Relaxed structures: P4mm PbTiO3(210) on Pnma LaScO3(111)

2 cells of PbTiO3(210) on 1 of LaScO3(111), with [001] along [10-1]; the film is strained by +3.8% and −2.0% in the plane and −0.2% along its normal. The learned potential PET-MAD placed the film on the substrate, for up to three pairs of terminations. DFT then relaxed up to 6 Å on each side of the interface, with the rest of the substrate held and the rest of the film rigid, and the same atoms of each slab alone.

The interface (20 La, 126 O, 22 Pb, 20 Sc and 22 Ti atoms), relaxed in r2SCAN+rVV10:
210
Lattice="8.1028 0 0 3.971 9.041 0 0 0 50.4" pbc="T T F"
La 6.015 2.847 6.833
O 5.693 8.608 6.974
O 5.615 0.423 7.195
O 3.308 7.054 7.157
O 4.351 4.226 7.269
Sc 11.842 9.008 7.421
Sc 3.575 0.117 7.523
O 7.335 4.806 7.472
O 7.893 1.996 7.814
La 5.473 6.299 7.927
La 9.574 6.283 8.123
O 3.363 1.611 8.716
O 7.588 7.659 8.804
Sc 3.696 3.618 9.105
Sc 7.873 3.615 9.131
O 9.835 4.222 9.169
O 5.794 3.089 9.338
O 3.891 8.666 9.391
O 4.274 5.564 9.833
La 5.989 0.916 10.168
La 1.823 0.837 10.327
O 9.813 6.988 10.407
O 7.541 5.201 10.524
O 8.19 2.352 10.779
Sc 3.714 7.244 10.937
Sc 7.802 7.232 10.923
O 3.428 3.12 11.168
O 4.079 0.238 11.38
O 5.771 7.535 11.404
La 5.578 4.583 11.697
La 9.736 4.64 11.671
O 11.304 8.944 12.085
O 5.829 2.38 12.606
O 3.397 5.969 12.557
Sc 3.81 1.831 12.748
Sc 7.862 1.831 12.748
O 1.792 1.282 12.89
O 8.194 6.734 12.939
O 8.391 3.759 13.411
La 6.021 8.099 13.773
La 9.985 8.059 13.852
O 5.829 5.229 14.034
O 3.549 3.398 14.131
O 4.223 0.542 14.367
Sc 3.81 5.444 14.559
Sc 7.862 5.444 14.559
O 7.529 1.306 14.75
O 4.071 7.49 14.986
O 9.894 5.659 15.084
La 1.6 2.79 15.345
La 5.739 2.83 15.265
O 7.333 7.129 15.707
O 1.858 0.566 16.227
O 7.529 4.155 16.178
Sc 3.891 0.016 16.369
Sc 7.942 0.016 16.369
O 9.894 8.508 16.511
O 4.223 4.919 16.561
O 4.42 1.945 17.032
La 10.152 6.284 17.394
La 6.014 6.244 17.473
O 1.858 3.415 17.655
O 7.681 1.584 17.752
O 4.223 7.768 17.988
Sc 3.891 3.63 18.18
Sc 7.942 3.63 18.18
O 7.529 8.532 18.372
O 8.203 5.676 18.608
O 5.923 3.845 18.705
La 1.753 1.014 18.906
La 5.738 0.975 18.964
O 3.361 5.322 19.343
O 3.587 2.336 19.781
O 9.976 7.802 19.872
Sc 3.91 7.251 20.022
Sc 7.934 7.268 19.963
O 8.331 3.025 20.124
O 5.928 6.691 20.127
O 0.471 0.123 20.682
La 6.199 4.465 20.998
La 10.029 4.435 21.063
O 5.984 1.536 21.347
O 7.679 8.862 21.281
O 8.372 6.098 21.613
Sc 3.957 1.83 21.758
Sc 7.999 1.823 21.835
O 3.574 6.795 22.083
O 4.171 3.868 22.168
O 1.935 2.084 22.265
La 9.829 8.254 22.489
La 5.853 8.251 22.647
O 7.695 3.622 22.717
O 7.868 0.372 23.444
O 5.943 5.945 23.362
Sc 4.031 5.322 23.456
O 10.055 5.016 23.598
Sc 7.985 5.414 23.556
O 4.014 1.147 23.732
O 8.067 7.545 24.184
La 2.159 2.722 24.541
O 1.781 0.07 25.063
Ti 4.243 0.077 25.219
O 6.047 0.007 25.309
Ti 8.043 0.336 25.345
O 3.9 4.509 25.364
O 7.923 4.862 25.526
O 8.158 2.053 25.938
Pb 10.183 6.079 26.221
Pb 6.246 6.437 26.173
O 3.803 1.878 26.28
Ti 4.212 3.598 26.997
Ti 8.056 3.712 27.007
O 1.818 3.826 26.985
O 7.773 8.181 26.978
O 3.874 8.288 26.958
O 5.982 3.681 27.106
Pb 2.274 0.881 27.913
O 3.86 5.56 27.895
Pb 6.252 0.82 28.01
O 7.879 5.551 27.991
Ti 4.075 7.262 28.706
Ti 8.113 7.271 28.736
O 9.919 7.399 28.668
O 7.911 2.827 28.755
O 3.821 2.879 28.806
O 5.866 7.368 28.754
O 3.912 0.171 29.573
O 7.9 0.155 29.615
Pb 2.255 4.53 29.621
Pb 6.281 4.567 29.655
Ti 4.144 1.911 30.475
Ti 8.196 1.911 30.475
O 1.847 1.976 30.487
O 5.899 1.976 30.487
O 3.792 6.5 30.492
O 7.843 6.5 30.492
Pb 6.298 8.229 31.347
Pb 10.349 8.229 31.347
O 3.834 3.789 31.358
O 7.885 3.789 31.358
O 3.84 1.076 32.232
O 7.892 1.076 32.232
Ti 4.112 5.527 32.214
Ti 8.164 5.527 32.214
O 5.867 5.592 32.226
O 9.918 5.592 32.226
Pb 2.295 2.804 33.086
Pb 6.346 2.804 33.086
O 3.802 7.405 33.097
O 7.853 7.405 33.097
Ti 0.109 0.103 33.953
Ti 4.16 0.103 33.953
O 1.864 0.168 33.965
O 5.915 0.168 33.965
O 3.808 4.692 33.971
O 7.859 4.692 33.971
O 3.85 1.981 34.836
O 7.902 1.981 34.836
Pb 6.314 6.42 34.825
Pb 10.365 6.42 34.825
Ti 4.128 3.719 35.693
Ti 8.18 3.719 35.693
O 1.831 3.784 35.704
O 5.883 3.784 35.704
O 3.776 8.309 35.71
O 7.827 8.309 35.71
Pb 2.311 0.996 36.565
Pb 6.362 0.996 36.565
O 3.818 5.597 36.575
O 7.869 5.597 36.575
O 3.824 2.884 37.449
O 7.875 2.884 37.449
Ti 4.096 7.336 37.432
Ti 8.148 7.336 37.432
O 5.851 7.401 37.444
O 9.902 7.401 37.444
O 3.866 0.172 38.315
O 7.918 0.172 38.315
Pb 2.278 4.612 38.304
Pb 6.33 4.612 38.304
O 1.859 1.99 39.139
O 5.911 1.99 39.139
Ti 4.159 1.978 39.176
Ti 8.211 1.978 39.176
O 3.799 6.574 39.196
O 7.85 6.574 39.196
Pb 6.226 8.19 39.886
Pb 10.278 8.19 39.886
O 3.876 3.812 39.984
O 7.927 3.812 39.984
O 3.897 1.08 40.886
O 7.949 1.08 40.886
Ti 4.051 5.396 40.995
Ti 8.102 5.396 40.995
O 5.91 5.686 41.01
O 9.961 5.686 41.01
O 3.885 7.264 42.089
O 7.937 7.264 42.089
Pb 2.464 2.774 42.404
Pb 6.515 2.774 42.404
Ti 0.132 0.194 42.461
Ti 4.183 0.194 42.461
O 3.851 4.625 42.609
O 7.902 4.625 42.609
O 5.941 8.916 42.605
O 9.993 8.916 42.605
Pb 6.027 6.589 43.187
Pb 10.078 6.589 43.187
O 3.951 1.539 43.582
O 8.002 1.539 43.582

The strained slab of P4mm PbTiO3(210) alone (66 O, 22 Pb and 22 Ti atoms), relaxed in r2SCAN+rVV10:
110
Lattice="8.1028 0 0 3.971 9.041 0 0 0 32" pbc="T T F"
O 5.922 0.024 6.729
O 5.634 9.018 6.713
Ti 4.199 0.224 7.193
Ti 8.088 0.212 7.219
O 3.956 4.719 7.152
O 7.999 4.727 7.152
Pb 6.173 6.006 7.798
Pb 10.222 5.973 7.801
O 3.976 1.853 7.866
O 7.984 1.869 7.919
Ti 4.123 3.679 8.584
Ti 8.159 3.67 8.576
O 7.908 8.204 8.589
O 3.78 8.2 8.668
O 1.886 3.8 8.785
O 5.939 3.808 8.792
O 3.829 5.545 9.647
O 7.873 5.562 9.643
Pb 2.245 1.007 9.736
Pb 6.304 1.018 9.779
Ti 4.078 7.235 10.443
O 5.86 7.38 10.398
O 9.904 7.362 10.434
O 3.818 2.795 10.484
O 7.866 2.811 10.498
Ti 8.129 7.233 10.46
O 3.871 0.153 11.283
O 7.928 0.157 11.299
Pb 2.257 4.532 11.306
Pb 6.309 4.536 11.308
Ti 4.147 1.9 12.187
Ti 8.199 1.9 12.187
O 1.85 1.965 12.198
O 5.902 1.965 12.198
O 3.795 6.489 12.204
O 7.846 6.489 12.204
O 3.837 3.778 13.069
O 7.888 3.778 13.069
Pb 6.301 8.218 13.058
Pb 10.352 8.218 13.058
O 3.843 1.065 13.943
O 7.894 1.065 13.943
Ti 4.115 5.516 13.926
Ti 8.166 5.516 13.926
O 5.869 5.581 13.937
O 9.921 5.581 13.937
Pb 2.297 2.793 14.798
Pb 6.349 2.793 14.798
O 3.805 7.394 14.808
O 7.856 7.394 14.808
Ti 0.112 0.092 15.665
Ti 4.163 0.092 15.665
O 1.866 0.157 15.677
O 5.918 0.157 15.677
O 3.811 4.681 15.682
O 7.862 4.681 15.682
O 3.853 1.97 16.547
O 7.904 1.97 16.547
Pb 6.316 6.409 16.537
Pb 10.368 6.409 16.537
Ti 4.131 3.708 17.404
Ti 8.183 3.708 17.404
O 1.834 3.773 17.416
O 5.886 3.773 17.416
O 3.779 8.297 17.422
O 7.83 8.297 17.422
Pb 2.313 0.985 18.276
Pb 6.365 0.985 18.276
O 3.821 5.586 18.287
O 7.872 5.586 18.287
Ti 4.099 7.325 19.143
Ti 8.15 7.325 19.143
O 3.827 2.873 19.161
O 7.878 2.873 19.161
O 5.853 7.389 19.155
O 9.905 7.389 19.155
O 3.869 0.161 20.026
O 7.92 0.161 20.026
Pb 2.281 4.601 20.015
Pb 6.333 4.601 20.015
O 1.862 1.979 20.85
Ti 4.162 1.967 20.887
O 5.913 1.979 20.85
Ti 8.213 1.967 20.887
O 3.802 6.563 20.907
O 7.853 6.563 20.907
Pb 6.229 8.179 21.597
Pb 10.28 8.179 21.597
O 3.879 3.801 21.695
O 7.93 3.801 21.695
O 3.9 1.069 22.598
O 7.952 1.069 22.598
Ti 4.054 5.385 22.706
Ti 8.105 5.385 22.706
O 5.912 5.675 22.722
O 9.964 5.675 22.722
O 3.888 7.253 23.801
O 7.94 7.253 23.801
Pb 2.466 2.763 24.116
Pb 6.518 2.763 24.116
Ti 0.134 0.183 24.172
Ti 4.186 0.183 24.172
O 3.853 4.614 24.321
O 7.905 4.614 24.321
O 5.944 8.905 24.317
O 9.996 8.905 24.317
Pb 6.03 6.578 24.898
Pb 10.081 6.578 24.898
O 3.954 1.528 25.294
O 8.005 1.528 25.294

The interface (20 La, 126 O, 22 Pb, 20 Sc and 22 Ti atoms), relaxed in r2SCAN+rVV10:
210
Lattice="8.1028 0 0 3.971 9.041 0 0 0 50.4" pbc="T T F"
La 10.131 6.595 6.782
O 9.725 4.207 7.005
O 3.479 1.61 7.109
O 8.352 7.85 7.261
Sc 3.683 3.563 7.428
O 5.817 3.214 7.495
O 11.465 8.451 7.493
Sc 7.79 3.704 7.594
O 3.959 5.556 7.984
La 5.648 0.859 8.127
La 1.924 0.751 8.422
O 8.274 2.324 8.888
O 7.576 5.155 8.861
O 9.843 6.764 9.085
Sc 7.846 7.221 9.168
Sc 3.752 7.309 9.215
O 3.438 3.139 9.384
O 5.787 7.516 9.547
O 4.022 0.233 9.668
La 5.507 4.634 9.954
La 9.816 4.629 10.057
O 11.327 8.936 10.37
O 3.555 5.952 10.835
O 5.825 2.41 10.853
Sc 3.818 1.805 11.006
Sc 7.827 1.8 10.95
O 1.785 1.29 11.097
O 8.105 6.78 11.237
O 8.394 3.731 11.689
La 6.021 8.099 12.005
La 9.985 8.059 12.085
O 5.829 5.229 12.266
O 3.549 3.398 12.364
O 4.223 0.542 12.599
Sc 3.81 5.444 12.791
Sc 7.862 5.444 12.791
O 7.529 1.306 12.983
O 4.071 7.49 13.219
O 9.894 5.659 13.316
La 5.739 2.83 13.498
La 1.6 2.79 13.577
O 7.333 7.129 13.939
O 7.529 4.155 14.411
O 1.858 0.566 14.46
Sc 3.891 0.016 14.602
Sc 7.942 0.016 14.602
O 9.894 8.508 14.744
O 4.223 4.919 14.793
O 4.42 1.945 15.265
La 10.152 6.284 15.626
La 6.014 6.244 15.706
O 1.858 3.415 15.888
O 7.681 1.584 15.985
O 4.223 7.768 16.221
Sc 3.891 3.63 16.413
Sc 7.942 3.63 16.413
O 7.529 8.532 16.604
O 8.203 5.676 16.84
O 5.923 3.845 16.938
La 1.768 1.015 17.119
La 5.732 0.975 17.199
O 3.362 5.315 17.561
O 3.558 2.34 18.032
O 9.961 7.792 18.081
Sc 3.891 7.243 18.223
Sc 7.942 7.243 18.223
O 8.355 3.104 18.415
O 5.923 6.693 18.365
O 0.456 0.103 18.883
La 2.037 4.425 19.308
La 6.188 4.484 19.28
O 5.981 1.544 19.568
O 7.676 8.81 19.611
O 8.342 5.962 19.809
Sc 3.942 1.819 20.034
Sc 8.038 1.788 19.997
O 3.573 6.73 20.235
O 1.94 2.044 20.48
O 4.257 3.839 20.507
La 9.877 8.243 20.663
La 5.75 8.112 20.917
O 7.621 3.46 21.189
O 7.782 0.49 21.607
O 5.999 5.747 21.614
O 10.048 4.91 21.769
Sc 8.075 5.453 21.828
Sc 3.922 5.465 21.883
O 4.193 1.432 22.09
O 8.153 7.476 22.267
La 2.021 2.707 22.734
La 6.076 2.788 22.846
O 4.215 7.101 23.081
O 2.026 0.208 23.393
O 4.018 4.001 23.518
Sc 8.075 8.976 23.483
Sc 11.984 9.026 23.59
O 7.66 4.785 23.758
O 6.003 0.503 23.87
O 8.121 2.197 24.211
La 6.061 6.433 24.503
O 1.944 3.765 25.219
O 5.822 3.672 25.32
Ti 8.225 3.752 25.284
Ti 3.997 3.989 25.445
O 7.688 8.14 25.363
O 4.006 8.516 25.579
O 4.08 5.711 26.012
Pb 6.253 0.904 26.223
Pb 2.084 0.751 26.287
O 7.835 5.545 26.3
O 7.93 2.84 27.026
O 3.819 2.911 27.021
Ti 8.176 7.245 27.018
O 9.96 7.44 27.049
Ti 4.018 7.363 27.089
O 5.851 7.417 27.116
O 3.886 0.205 27.931
Pb 6.29 4.505 27.931
O 7.978 0.159 28.062
Pb 2.122 4.475 28.075
Ti 4.11 1.886 28.768
Ti 8.161 1.889 28.792
O 1.861 2.029 28.778
O 5.905 2.029 28.799
O 3.763 6.495 28.807
O 7.882 6.556 28.84
O 7.93 3.841 29.635
O 3.804 3.832 29.663
Pb 6.273 8.196 29.669
Pb 10.284 8.219 29.701
O 3.83 1.125 30.543
O 7.881 1.125 30.543
Ti 4.102 5.576 30.526
O 5.856 5.641 30.538
Ti 8.153 5.576 30.526
O 9.908 5.641 30.538
Pb 2.284 2.853 31.398
Pb 6.335 2.853 31.398
O 3.791 7.454 31.409
O 7.843 7.454 31.409
Ti 0.099 0.152 32.265
O 1.853 0.217 32.277
Ti 4.15 0.152 32.265
O 5.904 0.217 32.277
O 3.797 4.741 32.283
O 7.849 4.741 32.283
O 3.84 2.03 33.148
O 7.891 2.03 33.148
Pb 6.303 6.469 33.137
Pb 10.355 6.469 33.137
O 1.821 3.833 34.016
Ti 4.118 3.768 34.004
O 5.872 3.833 34.016
Ti 8.169 3.768 34.004
O 3.765 8.357 34.022
O 7.817 8.357 34.022
Pb 2.3 1.045 34.876
Pb 6.351 1.045 34.876
O 3.808 5.646 34.887
O 7.859 5.646 34.887
Ti 4.086 7.385 35.744
Ti 8.137 7.385 35.744
O 3.814 2.933 35.761
O 7.865 2.933 35.761
O 5.84 7.449 35.755
O 9.892 7.449 35.755
O 3.856 0.221 36.626
O 7.907 0.221 36.626
Pb 2.268 4.661 36.615
Pb 6.319 4.661 36.615
O 1.837 2.025 37.495
Ti 4.134 1.96 37.483
O 5.888 2.025 37.495
Ti 8.185 1.96 37.483
O 3.781 6.549 37.5
O 7.833 6.549 37.5
O 3.824 3.838 38.365
O 7.875 3.838 38.365
Pb 6.287 8.278 38.355
Pb 10.339 8.278 38.355
O 3.837 1.198 39.247
O 7.888 1.198 39.247
Ti 4.117 5.643 39.227
Ti 8.168 5.643 39.227
O 5.868 5.656 39.19
O 9.919 5.656 39.19
Pb 2.212 2.815 39.937
Pb 6.264 2.815 39.937
O 3.833 7.477 40.034
O 7.885 7.477 40.034
O 3.855 4.745 40.937
O 7.906 4.745 40.937
Ti 0.037 0.02 41.046
Ti 4.089 0.02 41.046
O 1.896 0.31 41.061
O 5.947 0.31 41.061
O 3.923 1.888 42.14
O 7.975 1.888 42.14
Ti 4.14 3.86 42.512
Ti 8.192 3.86 42.512
Pb 6.473 6.439 42.455
Pb 10.524 6.439 42.455
O 1.928 3.54 42.656
O 5.979 3.54 42.656
O 3.808 8.29 42.66
O 7.86 8.29 42.66
Pb 2.013 1.213 43.238
Pb 6.065 1.213 43.238
O 3.908 5.204 43.633
O 7.96 5.204 43.633

The interface (20 La, 126 O, 22 Pb, 20 Sc and 22 Ti atoms), relaxed in r2SCAN+rVV10:
210
Lattice="8.1028 0 0 3.971 9.041 0 0 0 50.4" pbc="T T F"
La 10.131 6.595 6.635
O 9.725 4.207 6.858
O 3.479 1.61 6.961
O 8.352 7.85 7.113
O 5.817 3.214 7.348
Sc 3.683 3.563 7.28
O 11.465 8.451 7.345
Sc 7.79 3.704 7.447
O 3.959 5.556 7.837
La 5.648 0.859 7.98
La 1.924 0.751 8.274
O 8.274 2.324 8.74
O 7.576 5.155 8.714
O 9.843 6.764 8.938
Sc 7.846 7.221 9.021
Sc 3.752 7.309 9.067
O 3.438 3.139 9.237
O 5.787 7.516 9.4
O 4.022 0.233 9.521
La 5.507 4.634 9.806
La 9.816 4.629 9.91
O 11.327 8.936 10.223
O 5.825 2.41 10.706
O 3.555 5.952 10.688
Sc 7.827 1.8 10.803
O 1.785 1.29 10.95
Sc 3.818 1.805 10.858
O 8.105 6.78 11.09
O 8.394 3.731 11.541
La 6.021 8.099 11.857
La 9.985 8.059 11.937
O 5.829 5.229 12.119
O 3.549 3.398 12.216
O 4.223 0.542 12.452
Sc 3.81 5.444 12.644
Sc 7.862 5.444 12.644
O 7.529 1.306 12.836
O 4.071 7.49 13.071
O 9.894 5.659 13.169
La 1.6 2.79 13.43
La 5.739 2.83 13.351
O 7.333 7.129 13.792
O 1.858 0.566 14.312
O 7.529 4.155 14.263
Sc 3.891 0.016 14.454
Sc 7.942 0.016 14.454
O 4.223 4.919 14.646
O 9.894 8.508 14.597
O 4.42 1.945 15.117
La 10.152 6.284 15.479
La 6.014 6.244 15.558
O 1.858 3.415 15.74
O 7.681 1.584 15.837
O 4.223 7.768 16.073
Sc 3.891 3.63 16.265
Sc 7.942 3.63 16.265
O 7.529 8.532 16.457
O 8.203 5.676 16.693
O 5.923 3.845 16.79
La 1.768 1.015 16.972
La 5.732 0.975 17.051
O 3.362 5.315 17.413
O 3.558 2.34 17.885
O 9.961 7.792 17.934
Sc 3.891 7.243 18.076
Sc 7.942 7.243 18.076
O 5.923 6.693 18.218
O 8.355 3.104 18.267
O 0.43 0.112 18.776
La 6.189 4.515 19.124
La 2.005 4.441 19.177
O 5.982 1.566 19.439
O 7.699 8.82 19.447
O 8.382 6.026 19.709
Sc 3.954 1.801 19.856
Sc 8.03 1.81 19.869
O 3.49 6.671 20.03
O 1.948 1.998 20.376
O 4.286 3.797 20.39
La 9.878 8.23 20.577
La 5.794 8.151 20.744
O 7.598 3.561 20.899
O 5.972 5.895 21.464
O 7.66 0.728 21.67
O 10.036 4.749 21.684
Sc 3.851 5.458 21.682
Sc 8.105 5.465 21.769
O 4.229 1.338 21.972
O 8.414 7.461 22.272
La 6.052 2.797 22.479
La 2.183 2.563 22.604
O 3.827 7.148 22.871
O 6.049 8.926 22.928
O 4.352 4.229 23.311
O 7.42 4.667 23.524
Sc 8.082 8.965 23.549
Sc 8.05 0 23.567
La 5.705 6.253 24.05
O 5.963 1.047 24.15
O 0.793 1.769 24.435
O 8.939 8.076 25.278
O 4.971 8.192 25.261
O 3.223 0.976 25.437
Pb 7.623 3.495 25.584
Pb 3.513 3.651 25.632
Ti 5.574 0.697 26.043
Ti 1.507 0.854 26.016
O 5.257 5.142 26.178
O 9.219 5.035 26.288
O 7.316 0.633 26.445
O 5.133 2.436 26.871
Pb 7.858 7.01 26.96
Pb 3.661 7.313 27.047
O 1.325 2.439 27.121
O 5.377 8.796 27.845
O 9.117 8.792 27.865
O 3.295 4.332 27.958
O 7.28 4.267 28.033
Ti 9.578 4.419 27.993
Ti 5.497 4.485 27.99
Pb 3.708 1.679 28.747
Pb 7.756 1.67 28.749
O 5.281 6.145 28.82
O 9.297 6.157 28.798
O 11.318 8.017 29.532
O 5.21 3.409 29.633
Ti 5.558 8.03 29.615
Ti 9.528 8.016 29.63
O 9.296 3.453 29.691
O 7.312 7.968 29.702
O 1.273 0.754 30.49
O 5.314 0.761 30.488
Pb 3.659 5.28 30.567
Pb 7.702 5.257 30.55
Ti 1.513 2.535 31.361
Ti 5.564 2.535 31.361
O 3.267 2.6 31.373
O 7.318 2.6 31.373
O 5.212 7.124 31.379
O 9.263 7.124 31.379
O 5.254 4.413 32.244
O 9.305 4.413 32.244
Pb 7.717 8.852 32.233
Pb 11.769 8.852 32.233
O 1.208 1.7 33.118
O 5.26 1.7 33.118
O 3.235 6.216 33.112
Ti 5.532 6.151 33.1
O 7.286 6.216 33.112
Ti 9.583 6.151 33.1
Pb 3.714 3.428 33.972
Pb 7.765 3.428 33.972
O 5.221 8.029 33.983
O 9.273 8.029 33.983
Ti 1.529 0.727 34.84
Ti 5.58 0.727 34.84
O 3.283 0.791 34.851
O 7.335 0.791 34.851
O 5.228 5.316 34.857
O 9.279 5.316 34.857
O 1.218 2.604 35.722
O 5.27 2.604 35.722
Pb 3.682 7.044 35.712
Pb 7.733 7.044 35.712
Ti 5.548 4.343 36.579
Ti 9.599 4.343 36.579
O 3.251 4.408 36.59
O 7.302 4.408 36.59
O 5.196 8.932 36.596
O 9.247 8.932 36.596
Pb 3.73 1.62 37.451
Pb 7.782 1.62 37.451
O 5.238 6.221 37.461
O 9.289 6.221 37.461
O 5.244 3.508 38.335
O 9.295 3.508 38.335
Ti 5.516 7.959 38.318
O 7.27 8.024 38.33
Ti 9.567 7.959 38.318
O 11.322 8.024 38.33
O 1.208 0.804 39.226
O 5.26 0.804 39.226
Pb 3.683 5.308 39.25
Pb 7.734 5.308 39.25
O 5.202 7.176 40.041
O 9.253 7.176 40.041
O 3.253 2.613 40.107
O 7.304 2.613 40.107
Ti 1.486 2.658 40.068
Ti 5.537 2.658 40.068
Pb 7.66 8.828 40.76
Pb 11.711 8.828 40.76
O 5.229 4.398 40.887
O 9.28 4.398 40.887
O 3.29 6.139 41.745
O 7.342 6.139 41.745
O 1.25 1.763 41.906
O 5.301 1.763 41.906
Ti 5.523 6.229 41.978
Ti 9.574 6.229 41.978
O 5.324 8.067 42.638
O 9.376 8.067 42.638
Pb 3.573 3.889 42.706
Pb 7.625 3.889 42.706
Ti 1.488 0.675 43.306
Ti 5.539 0.675 43.306
O 5.362 5.196 43.401
O 9.413 5.196 43.401
O 3.201 0.89 43.784
O 7.253 0.89 43.784

The strained slab of P4mm PbTiO3(210) alone (66 O, 22 Pb and 22 Ti atoms), relaxed in r2SCAN+rVV10:
110
Lattice="8.1028 0 0 3.971 9.041 0 0 0 32" pbc="T T F"
O 5.291 8.37 6.752
O 9.343 8.37 6.752
Pb 3.47 3.388 7.09
Pb 7.521 3.388 7.091
O 3.377 1.052 7.684
O 7.428 1.052 7.684
O 5.264 5.305 7.683
O 9.315 5.305 7.683
Ti 1.542 0.707 7.824
Ti 5.594 0.707 7.824
Pb 3.853 7.11 7.964
Pb 7.905 7.11 7.965
O 1.304 2.699 8.225
O 5.355 2.699 8.225
O 3.303 4.277 9.272
O 7.355 4.277 9.272
Ti 5.515 4.495 9.298
Ti 9.567 4.494 9.298
O 5.253 8.926 9.432
O 9.304 8.926 9.432
O 5.299 6.159 10.279
O 9.35 6.159 10.279
Pb 3.671 1.65 10.383
Pb 7.723 1.65 10.383
O 5.25 3.426 11.089
O 9.302 3.426 11.089
Ti 5.539 7.899 11.114
Ti 9.591 7.899 11.114
O 7.298 8.002 11.13
O 11.349 8.002 11.13
O 1.263 0.78 11.996
O 5.315 0.78 11.996
Pb 3.705 5.209 11.971
Pb 7.756 5.209 11.972
Ti 1.521 2.532 12.834
Ti 5.572 2.532 12.834
O 3.275 2.597 12.846
O 7.327 2.597 12.846
O 5.22 7.122 12.851
O 9.271 7.122 12.851
O 5.262 4.41 13.717
O 9.313 4.41 13.717
Pb 7.726 8.85 13.706
Pb 11.777 8.85 13.706
O 1.217 1.697 14.591
O 5.268 1.697 14.591
Ti 5.54 6.149 14.573
Ti 9.592 6.149 14.573
O 3.243 6.213 14.585
O 7.295 6.213 14.585
Pb 3.723 3.425 15.445
Pb 7.774 3.425 15.445
O 5.23 8.027 15.456
O 9.281 8.027 15.456
Ti 1.537 0.724 16.312
Ti 5.589 0.724 16.312
O 3.292 0.789 16.324
O 7.343 0.789 16.324
O 5.236 5.313 16.33
O 9.287 5.313 16.33
O 1.227 2.602 17.195
O 5.278 2.602 17.195
Pb 3.69 7.042 17.184
Pb 7.742 7.042 17.184
Ti 5.556 4.34 18.052
Ti 9.608 4.34 18.052
O 3.259 4.405 18.063
O 7.311 4.405 18.063
O 5.204 8.93 18.069
O 9.255 8.93 18.069
Pb 3.739 1.617 18.924
Pb 7.79 1.617 18.924
O 5.246 6.218 18.934
O 9.297 6.218 18.934
O 5.252 3.505 19.808
O 9.303 3.505 19.808
Ti 5.524 7.957 19.791
O 7.279 8.022 19.803
Ti 9.576 7.957 19.791
O 11.33 8.022 19.803
O 1.216 0.801 20.699
O 5.268 0.801 20.699
Pb 3.691 5.306 20.723
Pb 7.742 5.306 20.723
Ti 1.495 2.655 21.54
Ti 5.546 2.655 21.54
O 5.21 7.173 21.514
O 9.262 7.173 21.514
O 3.261 2.611 21.58
O 7.312 2.611 21.58
Pb 7.668 8.825 22.233
Pb 11.72 8.825 22.233
O 5.237 4.395 22.36
O 9.289 4.395 22.36
O 3.299 6.136 23.218
O 7.35 6.136 23.218
O 1.258 1.761 23.379
O 5.31 1.761 23.379
Ti 5.531 6.227 23.451
Ti 9.583 6.227 23.451
O 5.332 8.065 24.11
O 9.384 8.065 24.11
Pb 3.582 3.887 24.178
Pb 7.633 3.887 24.178
Ti 1.496 0.672 24.779
Ti 5.548 0.672 24.779
O 5.37 5.193 24.874
O 9.421 5.193 24.874
O 3.21 0.888 25.257
O 7.261 0.888 25.257
